Relaxed structures from a DFT study of the aqueous oxidation of the Si-Si bond of Si(OH)F2-SiH3 (a cluster model of silicon) by H2O2; 3 further explicit waters, multistep oxidation

They can include metastable forms and fragments. Learned potentials proposed many of the starting structures.

The reactants' complex (2 F, 12 H, 6 O and 2 Si atoms, singlet), relaxed in B3LYP-D4 in a continuum of water:
22
pbc="F F F"
O 0.131 -1.969 -0.203
Si 0.974 -1.665 1.138
F 2.206 -0.659 0.827
F 1.769 -3.056 1.405
Si -0.17 -1.081 3.086
O -1.326 1.529 0.646
O 0.009 1.079 0.943
O 1.36 1.949 -1.26
O -0.427 0.919 -3.132
O -1.738 -0.394 -1.199
H -0.593 -1.373 -0.551
H 0.556 -0.003 3.8
H -0.243 -2.274 3.971
H -1.546 -0.649 2.753
H -1.64 0.837 0.006
H 0.537 1.429 0.179
H 1.49 2.909 -1.318
H 2.254 1.572 -1.3
H 0.045 0.356 -3.764
H 0.272 1.296 -2.55
H -2.582 -0.784 -1.474
H -1.337 0.035 -2.004

The products' complex (2 F, 12 H, 6 O and 2 Si atoms, singlet), relaxed in B3LYP-D4 in a continuum of water:
22
pbc="F F F"
O 1.808 -0.074 -0.517
Si 0.869 -0.265 -1.801
F 1.649 -1.089 -2.931
F 0.624 1.163 -2.478
Si -1.64 -2.122 -1.129
O -0.538 -0.952 -1.517
O 1.069 -1.116 1.701
O -1.377 -0.011 1.771
O 1.781 2.599 0.412
O -0.97 2.34 0.452
H 1.549 -0.526 0.366
H -1.169 -2.863 0.062
H -1.766 -3.043 -2.282
H -2.932 -1.459 -0.86
H -1.248 2.337 -0.476
H 0.971 -2.079 1.638
H 0.142 -0.759 1.791
H -1.686 0.241 2.654
H 1.964 1.679 0.128
H 2.155 2.666 1.304
H -1.261 0.846 1.284
H 0.007 2.488 0.429

An intermediate (2 F, 12 H, 6 O and 2 Si atoms, singlet), relaxed in B3LYP-D4 in a continuum of water:
22
pbc="F F F"
O 0.216 -0.797 1.458
Si 1.289 -1.158 0.2
F 1.11 -2.7 -0.348
F 2.492 -1.686 1.311
Si 2.886 0.335 -0.693
O 0.159 -0.52 -1.032
O -1.138 -1.197 -1.1
O -3.347 -0.119 0.213
O -0.636 2.089 -0.811
O -1.471 1.146 1.41
H 0.542 -1.027 2.342
H 3.454 1.171 0.401
H 2.407 1.256 -1.757
H 4.009 -0.461 -1.265
H -1.134 1.674 0.594
H -1.123 -1.567 -2
H -2.314 0.679 1.059
H -3.785 -0.827 0.712
H 0.122 2.695 -0.805
H -2.681 -0.571 -0.354
H -0.791 0.386 1.504
H -0.266 1.199 -1.039
